Relaxed crystal structures

K4HfSe4 (P42/nmc), relaxed in r2SCAN+rVV10:
{"group": "P4_2/nmc", "origin": 2, "cell": {"a": 9.177, "c": 7.269}, "sites": [["K", "8g", 0.25, 0.0269, 0.6037], ["Hf", "2a", 0.75, 0.25, 0.75], ["Se", "8g", 0.25, 0.5281, 0.0505]]}

Cs2Li2HfSe4 (C222), relaxed in r2SCAN+rVV10:
{"group": "C222", "cell": {"a": 6.3, "b": 14.085, "c": 6.292}, "sites": [["Cs", "4k", 0.25, 0.25, 0.269], ["Li", "2a", 0, 0, 0], ["Li", "2c", 0.5, 0, 0.5], ["Hf", "2b", 0, 0.5, 0], ["Se", "8l", 0.2341, 0.4021, 0.767]]}

Li2HfSe2S (Immm), relaxed in r2SCAN+rVV10:
{"group": "Immm", "cell": {"a": 3.776, "b": 5.156, "c": 11.748}, "sites": [["Li", "4i", 0, 0, 0.3534], ["Hf", "2a", 0, 0, 0], ["Se", "4j", 0.5, 0, 0.1595], ["S", "2d", 0.5, 0, 0.5]]}

HfAsSe (Immm), relaxed in r2SCAN+rVV10:
{"group": "Immm", "cell": {"a": 3.638, "b": 5.192, "c": 12.667}, "sites": [["Hf", "4i", 0, 0, 0.3686], ["As", "4g", 0, 0.2373, 0], ["Se", "4j", 0.5, 0, 0.2107]]}

Rb4HfSe4 (P42/nmc), relaxed in r2SCAN+rVV10:
{"group": "P4_2/nmc", "origin": 2, "cell": {"a": 9.528, "c": 7.461}, "sites": [["Rb", "8g", 0.25, 0.0283, 0.6038], ["Hf", "2a", 0.75, 0.25, 0.75], ["Se", "8g", 0.25, 0.5343, 0.0582]]}

Cs4HfSe4 (I-42m), relaxed in r2SCAN+rVV10:
{"group": "I-42m", "cell": {"a": 7.24, "c": 14.322}, "sites": [["Cs", "8i", 0.1929, 0.1929, 0.3555], ["Hf", "2a", 0, 0, 0], ["Se", "8i", 0.1986, 0.1986, 0.1029]]}

K2HfSe3 (C2/m), relaxed in r2SCAN+rVV10:
{"group": "C2/m", "cell": {"a": 7.161, "b": 12.413, "c": 7.892, "beta": 107.98}, "sites": [["K", "2a", 0, 0, 0], ["K", "2d", 0, 0.5, 0.5], ["K", "4g", 0, 0.3489, 0], ["Hf", "4h", 0, 0.1687, 0.5], ["Se", "4i", 0.1889, 0, 0.699], ["Se", "8j", 0.2402, 0.1901, 0.2952]]}

HfZr2Se6 (P-3m1), relaxed in r2SCAN+rVV10:
{"group": "P-3m1", "cell": {"a": 3.776, "c": 18.574}, "sites": [["Hf", "1a", 0, 0, 0], ["Zr", "2c", 0, 0, 0.3333], ["Se", "2d", "1/3", "2/3", 0.0834], ["Se", "2d", "1/3", "2/3", 0.418], ["Se", "2d", "1/3", "2/3", 0.7515]]}

Ba3Hf2Se7 (I4/mmm), relaxed in r2SCAN+rVV10:
{"group": "I4/mmm", "cell": {"a": 5.172, "c": 26.568}, "sites": [["Ba", "2a", 0, 0, 0], ["Ba", "4e", 0, 0, 0.1804], ["Hf", "4e", 0, 0, 0.3991], ["Se", "2b", 0, 0, 0.5], ["Se", "4e", 0, 0, 0.3008], ["Se", "8g", 0, 0.5, 0.0958]]}

RbTlHfSe3 (P21/m), relaxed in r2SCAN+rVV10:
{"group": "P2_1/m", "cell": {"a": 8.497, "b": 3.938, "c": 10.531, "beta": 97.77}, "sites": [["Rb", "2e", 0.0917, 0.25, 0.1702], ["Tl", "2e", 0.7524, 0.25, 0.5], ["Hf", "2e", 0.4046, 0.25, 0.8319], ["Se", "2e", 0.1409, 0.25, 0.6856], ["Se", "2e", 0.4701, 0.25, 0.2922], ["Se", "2e", 0.6868, 0.25, 0.011]]}
